Relaxed surfaces of IrTe2 (P-3m1)

Miller indices refer to the conventional cell with roughly a = 4.0 Å, c = 5.4 Å. A slab's termination, or an adsorbate's site, needn't be the most stable one. Unless it was free, the lattice is the bulk crystal's, which may come from another functional.

A (0001) slab (3 Ir and 6 Te atoms), relaxed in r2SCAN:
9
Lattice="3.9579 0 0 -1.979 3.4276 0 0 0 28.1386" pbc="T T F"
Te 1.979 1.143 7.148
Ir 0 0 8.546
Te 0 2.285 9.903
Te 1.979 1.143 12.702
Ir 0 0 14.069
Te 0 2.285 15.436
Te 1.979 1.143 18.236
Ir 0 0 19.592
Te 0 2.285 20.99

A (01-11) slab (5 Ir and 10 Te atoms), relaxed in r2SCAN:
15
Lattice="3.9579 0 0 -1.979 6.5183 0 0 0 26.4899" pbc="T T F"
Te 0 4.828 7.371
Te 1.979 1.745 7.626
Ir 1.979 6.463 7.678
Te 1.979 6.504 10.211
Ir 1.979 1.73 10.325
Te 0 3.502 10.558
Te 1.979 1.847 12.984
Ir 0 3.605 13.245
Te 1.979 5.363 13.506
Te 0 3.708 15.932
Ir 1.979 5.48 16.165
Te 1.979 0.706 16.279
Ir 1.979 0.746 18.812
Te 1.979 5.464 18.864
Te 0 2.381 19.119

A (01-12) slab (7 Ir and 14 Te atoms), relaxed in r2SCAN:
21
Lattice="3.9579 0 0 0 8.8167 0 0 0 27.9384" pbc="T T F"
Te 1.979 1.799 7.041
Ir 0 0.14 7.791
Te 1.979 7.3 8.001
Te 0 4.383 9.304
Ir 1.979 2.593 9.639
Te 0 0.931 10.18
Te 1.979 7.035 11.454
Ir 0 5.287 11.785
Te 1.979 3.547 12.118
Te 0 0.938 13.661
Ir 1.979 7.995 13.969
Te 0 6.236 14.278
Te 1.979 3.627 15.82
Ir 0 1.887 16.153
Te 1.979 0.139 16.485
Te 0 6.243 17.758
Ir 1.979 4.581 18.299
Te 0 2.791 18.634
Te 1.979 8.691 19.938
Ir 0 7.034 20.147
Te 1.979 5.375 20.898

A (10-10) slab (5 Ir and 10 Te atoms), relaxed in r2SCAN:
15
Lattice="3.9579 0 0 0 5.5443 0 0 0 30.3157" pbc="T T F"
Te 0 3.812 7.481
Ir 1.979 5.216 8.417
Te 0 1.224 9.245
Te 1.979 4.061 10.715
Ir 0 5.467 11.711
Te 1.979 1.331 12.848
Te 0 4.18 14.028
Ir 1.979 0 15.158
Te 0 1.365 16.288
Te 1.979 4.213 17.468
Ir 0 0.078 18.604
Te 1.979 1.484 19.601
Te 0 4.32 21.071
Ir 1.979 0.328 21.898
Te 0 1.733 22.834

A (10-13) slab (10 Ir and 20 Te atoms), relaxed in r2SCAN:
30
Lattice="3.9579 0 0 1.979 11.6824 0 0 0 32.4479" pbc="T T F"
Te 1.98 11.64 7.442
Te 3.957 8.347 8.639
Ir 3.959 10.864 8.891
Te 1.978 5.616 10.418
Ir 1.978 8.307 10.415
Te 1.98 10.96 10.687
Te 3.956 2.652 12.067
Ir 3.957 5.314 12.17
Te 3.957 7.958 12.195
Te 3.957 11.292 13.718
Ir 1.978 2.268 13.797
Te 1.978 4.935 13.919
Te 1.979 8.259 15.261
Ir 1.978 10.915 15.439
Te 3.957 1.893 15.554
Te 3.959 5.229 16.894
Ir 3.959 7.889 17.009
Te 3.958 10.545 17.187
Te 1.98 2.187 18.529
Ir 1.98 4.854 18.651
Te 1.98 7.513 18.73
Ir 3.959 1.808 20.278
Te 1.98 10.847 20.253
Te 3.959 4.47 20.381
Te 3.957 7.845 21.76
Te 1.98 1.506 22.029
Ir 3.959 10.497 22.032
Ir 1.978 7.94 23.557
Te 1.98 10.458 23.809
Te 3.957 7.164 25.005

A (11-23) slab (10 Ir and 20 Te atoms), relaxed in r2SCAN:
30
Lattice="6.8553 0 0 3.4276 8.1231 0 0 0 28.4715" pbc="T T F"
Te 1.591 1.747 7.458
Te 8.232 7.542 8.437
Te 5.734 3.309 8.663
Ir 3.791 1.689 8.75
Ir 6.716 0.973 9.47
Te 4.498 6.679 9.796
Te 2.087 1.79 10.678
Ir 6.829 7.629 10.742
Te 7.962 5.225 11.209
Te 5.666 0.416 11.831
Ir 3.41 6.171 12.169
Te 4.541 3.768 12.554
Te 5.722 7.047 13.116
Ir 6.832 4.676 13.555
Te 1.121 2.304 13.963
Te 9.162 5.601 14.509
Ir 3.451 3.229 14.917
Te 4.561 0.858 15.356
Te 5.741 4.137 15.918
Ir 6.873 1.734 16.303
Te 4.617 7.489 16.641
Te 2.321 2.68 17.262
Ir 3.454 0.276 17.73
Te 8.196 6.114 17.793
Te 5.785 1.226 18.676
Ir 3.567 6.932 19.002
Ir 6.492 6.216 19.721
Te 4.549 4.596 19.808
Te 2.051 0.363 20.034
Te 8.692 6.158 21.014

A (01-13) slab (10 Ir and 20 Te atoms), relaxed in r2SCAN:
30
Lattice="3.9579 0 0 -1.979 11.6824 0 0 0 30.2789" pbc="T T F"
Te 1.979 1.687 7.057
Ir 0 0.179 8.076
Te 0 10.29 8.617
Te 0 4.647 8.743
Ir 1.979 2.976 9.456
Te 0 1.431 10.267
Te 1.979 7.701 10.39
Ir 0 6.02 11.02
Te 1.979 4.393 11.692
Te 0 10.65 12.018
Ir 1.979 9.013 12.689
Te 0 7.357 13.339
Te 0 2.058 13.685
Ir 1.979 0.393 14.3
Te 1.979 10.403 14.954
Te 1.979 5.068 15.325
Ir 0 3.396 15.979
Te 1.979 1.731 16.594
Te 0 8.114 16.94
Ir 1.979 6.458 17.589
Te 0 4.821 18.261
Te 1.979 11.078 18.587
Ir 0 9.451 19.259
Te 1.979 7.771 19.889
Te 1.979 2.358 20.011
Ir 0 0.813 20.823
Te 0 10.824 21.536
Te 0 5.181 21.662
Ir 1.979 3.61 22.202
Te 0 2.101 23.222

A (02-21) slab (10 Ir and 20 Te atoms), relaxed in r2SCAN:
30
Lattice="3.9579 0 0 -1.979 11.6063 0 0 0 30.4333" pbc="T T F"
Te 0 4.493 7.569
Ir 1.979 6.065 8.134
Te 0 7.835 8.421
Te 1.979 10.885 9.031
Ir 1.979 0.829 9.644
Te 0 2.543 10.073
Te 1.979 5.534 10.614
Ir 0 7.194 11.074
Te 1.979 8.871 11.724
Te 1.979 0.354 12.159
Ir 0 1.998 12.77
Te 1.979 3.641 13.485
Te 0 6.721 13.685
Ir 1.979 8.374 14.36
Te 0 9.987 15.075
Te 0 1.383 15.358
Ir 1.979 2.997 16.074
Te 0 4.65 16.749
Te 1.979 7.73 16.948
Ir 0 9.372 17.663
Te 1.979 11.017 18.274
Te 1.979 2.5 18.709
Ir 0 4.177 19.359
Te 1.979 5.837 19.819
Te 0 8.827 20.361
Ir 1.979 10.542 20.79
Te 1.979 0.486 21.402
Te 0 3.536 22.012
Ir 1.979 5.306 22.299
Te 0 6.878 22.865

A (10-12) slab (7 Ir and 14 Te atoms), relaxed in r2SCAN:
21
Lattice="3.9579 0 0 0 8.8167 0 0 0 30.8123" pbc="T T F"
Te 0 0.94 7.446
Ir 1.979 0.443 9.012
Te 1.979 6.737 9.215
Te 0 0.847 10.768
Ir 0 7.012 10.974
Te 0 4.366 11.481
Te 1.979 6.953 12.79
Ir 1.979 4.341 13.24
Te 1.979 1.707 13.645
Te 0 4.293 15.042
Ir 0 1.643 15.406
Te 0 7.809 15.771
Te 1.979 1.578 17.167
Ir 1.979 7.761 17.573
Te 1.979 5.149 18.022
Te 0 7.736 19.332
Ir 0 5.09 19.838
Te 0 2.438 20.045
Te 1.979 5.365 21.597
Ir 1.979 2.842 21.8
Te 0 2.345 23.366

A (11-21) slab (8 Ir and 16 Te atoms), relaxed in r2SCAN:
24
Lattice="6.8121 0 0 3.3626 5.9242 0 0 0 28.2842" pbc="T T F"
Te 2.962 0.413 7.074
Te 3.891 4.192 7.644
Ir 8.538 5.491 8.027
Te 7.837 3.238 9.056
Ir 3.321 1.85 9.263
Te 5.592 0.781 10.168
Te 5.595 5.9 10.842
Ir 7.861 4.576 11.341
Te 3.314 3.195 11.634
Te 6.772 2.65 12.812
Ir 2.221 1.28 13.14
Te 7.83 5.856 13.686
Te 4.47 5.273 14.598
Ir 6.717 3.924 15.145
Te 2.166 2.554 15.472
Te 5.624 2.009 16.65
Ir 1.077 0.628 16.943
Te 6.705 5.228 17.442
Te 3.346 4.424 18.116
Ir 5.617 3.354 19.022
Te 7.913 1.966 19.228
Ir 3.763 5.638 20.258
Te 5.047 1.013 20.64
Te 5.977 4.791 21.21

A (03-31) slab (10 Ir and 20 Te atoms), relaxed in r2SCAN:
30
Lattice="3.9579 0 0 -1.979 16.9824 0 0 0 26.0784" pbc="T T F"
Te 0 4.369 7.55
Ir 1.979 5.88 8.281
Te 1.979 15.943 8.565
Te 0 7.599 8.777
Ir 1.979 0.497 9.281
Te 1.979 10.66 9.545
Te 0 2.158 9.845
Ir 0 12.122 10.35
Te 1.979 5.13 10.695
Te 1.979 13.784 10.967
Ir 0 6.713 11.367
Te 0 16.785 11.738
Te 1.979 8.324 12.136
Ir 0 1.358 12.499
Te 0 11.383 12.791
Te 1.979 2.937 13.287
Ir 1.979 12.961 13.579
Te 0 5.996 13.942
Te 0 14.517 14.34
Ir 1.979 7.607 14.712
Te 0 0.535 15.111
Te 0 9.189 15.383
Ir 1.979 2.198 15.729
Te 1.979 12.161 16.233
Te 0 3.659 16.534
Ir 0 13.823 16.797
Te 1.979 6.721 17.301
Te 1.979 15.359 17.514
Ir 0 8.439 17.798
Te 1.979 9.951 18.528

A (11-22) slab (20 Ir and 40 Te atoms), relaxed in r2SCAN:
60
Lattice="6.8121 0 0 0 13.7106 0 0 0 30.4021" pbc="T T F"
Te 2.226 12.56 7.027
Te 2.731 5.203 7.45
Te 4.058 0.941 7.909
Ir 3.367 10.492 8.13
Ir 2.761 2.985 8.648
Te 1.26 9.137 8.697
Te 0.433 2.101 8.833
Te 4.544 8.372 8.981
Ir 2.084 0.11 9.512
Ir 2.43 6.877 9.508
Te 0.096 5.76 10.244
Te 3.253 11.638 10.386
Te 6.728 12.561 10.381
Te 3.422 4.627 10.542
Ir 1.136 3.433 11.047
Ir 1.092 10.298 11.115
Te 2.164 1.13 11.929
Te 2.202 8.015 11.921
Te 5.656 9.11 11.868
Te 5.666 2.296 12.022
Ir 6.749 6.838 12.658
Ir 6.733 13.702 12.8
Te 1.024 4.555 13.469
Te 0.996 11.391 13.537
Te 4.501 5.703 13.573
Te 4.462 12.609 13.62
Ir 5.513 10.271 14.323
Ir 5.622 3.424 14.393
Te 6.641 7.978 15.088
Te 3.253 9.141 15.146
Te 6.74 1.139 15.206
Te 3.352 2.302 15.265
Ir 4.481 0.009 16.03
Ir 4.371 6.856 15.96
Te 5.531 11.382 16.733
Te 5.492 4.577 16.779
Te 2.185 12.599 16.815
Te 2.158 5.724 16.883
Ir 3.261 10.289 17.552
Ir 3.244 3.442 17.695
Te 4.328 7.984 18.33
Te 0.979 2.265 18.432
Te 1.018 9.15 18.424
Te 4.338 1.17 18.484
Ir 2.09 13.692 19.237
Ir 2.045 6.847 19.305
Te 6.572 5.653 19.81
Te 3.265 11.429 19.971
Te 6.74 12.352 19.966
Te 3.086 4.52 20.108
Ir 0.751 3.403 20.845
Ir 1.098 10.17 20.841
Te 5.449 1.908 21.371
Te 2.749 8.179 21.519
Te 1.922 1.143 21.655
Ir 0.42 7.294 21.704
Ir 6.626 13.499 22.223
Te 5.936 9.338 22.444
Te 0.45 5.076 22.903
Te 0.955 11.43 23.326
